Relaxed structures: F-43m CdS(110) on Pm-3m SrZrO3(110)

1 cell of CdS(110) on 1 of SrZrO3(110), with [1-10] along [001]; the film is strained by −0.1% and −0.1% in the plane and +0.1% along its normal. The learned potential PET-MAD placed the film on the substrate, for up to three pairs of terminations. DFT then relaxed up to 6 Å on each side of the interface, with the rest of the substrate held and the rest of the film rigid, and the same atoms of each slab alone.

The interface (11 Cd, 21 O, 11 S, 7 Sr and 7 Zr atoms), relaxed in r2SCAN+rVV10:
57
Lattice="4.1398 0 0 0 5.8546 0 0 0 56" pbc="T T F"
O 2.075 4.827 7.026
O 0.002 2.68 7.734
Sr 0.002 0.119 7.883
Zr 2.072 3.133 7.937
O 2.071 1.164 9.097
O 2.069 4.005 9.697
Zr 2.07 0.033 10.775
O 0.001 5.761 10.816
Sr 0 3.079 10.981
O 2.07 1.464 12.291
O 2.07 4.391 12.291
Sr 0 0 13.755
O 0 2.927 13.755
Zr 2.07 2.927 13.755
O 2.07 1.464 15.218
O 2.07 4.391 15.218
O 0 0 16.682
Zr 2.07 0 16.682
Sr 0 2.927 16.682
O 2.07 1.464 18.145
O 2.07 4.391 18.145
Sr 0 0 19.609
O 0 2.927 19.609
Zr 2.07 2.927 19.609
O 2.07 1.464 21.073
O 2.07 4.391 21.073
Sr 4.139 3.047 22.411
O 4.139 5.834 22.525
Zr 2.07 5.851 22.561
O 2.069 4.007 23.642
O 2.069 0.944 24.398
O 4.139 2.851 25.002
Zr 2.07 2.893 25.293
Sr 4.139 5.604 25.356
O 2.068 4.474 26.471
S 4.133 1.227 27.973
Cd 2.065 5.599 28.343
Cd 4.127 2.557 30.115
S 2.057 4.012 30.261
S 4.121 1.121 32.234
Cd 2.05 5.519 32.295
Cd 4.119 2.558 34.33
S 2.049 4.022 34.33
S 4.119 1.095 36.405
Cd 2.049 5.486 36.405
Cd 4.119 2.558 38.481
S 2.049 4.022 38.481
S 4.119 1.095 40.557
Cd 2.049 5.486 40.557
Cd 4.119 2.558 42.632
S 2.049 4.022 42.632
Cd 2.05 5.529 44.648
S 4.12 1.139 44.736
S 2.051 4.04 46.713
Cd 4.122 2.582 46.883
Cd 2.052 0.065 48.337
S 4.122 1.217 48.985

The strained slab of F-43m CdS(110) alone (11 Cd and 11 S atoms), relaxed in r2SCAN+rVV10:
22
Lattice="4.1398 0 0 0 5.8546 0 0 0 34.56" pbc="T T F"
S 4.115 1.214 6.777
Cd 2.044 0.064 7.427
Cd 4.112 2.582 8.878
S 2.043 4.037 9.048
S 4.111 1.135 11.022
Cd 2.041 5.526 11.114
Cd 4.107 2.553 13.128
S 2.038 4.016 13.128
S 4.107 1.089 15.204
Cd 2.038 5.48 15.204
Cd 4.107 2.553 17.279
S 2.038 4.016 17.279
S 4.107 1.089 19.355
Cd 2.038 5.48 19.355
Cd 4.107 2.553 21.431
S 2.038 4.016 21.431
Cd 2.039 5.523 23.446
S 4.109 1.133 23.534
S 2.04 4.034 25.512
Cd 4.111 2.576 25.681
Cd 2.041 0.06 27.135
S 4.111 1.212 27.783
